Relaxed structures: P63/mmc InSe(0001) on Cmcm Ta3N5(001)

6 cells of InSe(0001) on 4 of Ta3N5(001), with [11-20] along [100]; the film is strained by −2.1% and −3.8% in the plane and +1.9% along its normal. The learned potential PET-MAD placed the film on the substrate, for up to three pairs of terminations. DFT then relaxed up to 6 Å on each side of the interface, with the rest of the substrate held and the rest of the film rigid, and the same atoms of each slab alone.

The strained slab of P63/mmc InSe(0001) alone (36 In and 36 Se atoms), relaxed in r2SCAN+rVV10:
72
Lattice="3.874 0 0 0 20.4808 0 0 0 35.84" pbc="T T F"
Se 0.982 0.408 6.585
Se 2.916 3.822 6.585
Se 0.981 7.235 6.586
Se 2.916 10.648 6.585
Se 0.98 14.062 6.585
Se 2.918 17.476 6.583
In 0.978 2.667 7.917
In 2.917 6.082 7.918
In 0.978 9.496 7.918
In 2.916 12.909 7.918
In 0.98 16.322 7.918
In 2.918 19.736 7.917
In 0.975 2.662 10.7
In 2.912 6.075 10.7
In 0.975 9.489 10.7
In 2.912 12.903 10.7
In 0.975 16.316 10.7
In 2.912 19.73 10.7
Se 0.975 0.403 12.029
Se 2.912 3.816 12.029
Se 0.975 7.229 12.029
Se 2.912 10.643 12.029
Se 0.975 14.056 12.029
Se 2.912 17.47 12.029
Se 0.975 2.658 15.193
Se 2.913 6.071 15.193
Se 0.975 9.485 15.193
Se 2.913 12.898 15.193
Se 0.975 16.311 15.193
Se 2.913 19.725 15.193
In 0.976 0.398 16.527
In 2.913 3.811 16.527
In 0.976 7.225 16.527
In 2.913 10.638 16.527
In 0.976 14.052 16.527
In 2.913 17.465 16.527
In 0.978 0.392 19.313
In 2.915 3.805 19.313
In 0.978 7.219 19.313
In 2.915 10.632 19.313
In 0.978 14.046 19.313
In 2.915 17.459 19.313
Se 0.979 2.653 20.645
Se 2.916 6.066 20.645
Se 0.979 9.48 20.645
Se 2.916 12.893 20.645
Se 0.979 16.307 20.645
Se 2.916 19.72 20.645
Se 0.976 0.399 23.812
Se 2.913 3.812 23.812
Se 0.976 7.226 23.812
Se 2.913 10.639 23.812
Se 0.976 14.053 23.812
Se 2.913 17.466 23.812
In 0.975 2.659 25.144
In 2.913 6.072 25.144
In 0.975 9.486 25.144
In 2.913 12.899 25.144
In 0.975 16.313 25.144
In 2.913 19.726 25.144
In 0.985 2.667 27.925
In 2.922 6.08 27.925
In 0.985 9.494 27.925
In 2.922 12.907 27.925
In 0.985 16.321 27.925
In 2.922 19.734 27.925
Se 0.985 0.407 29.257
Se 2.922 3.821 29.257
Se 0.985 7.234 29.257
Se 2.922 10.648 29.257
Se 0.985 14.061 29.257
Se 2.922 17.475 29.257
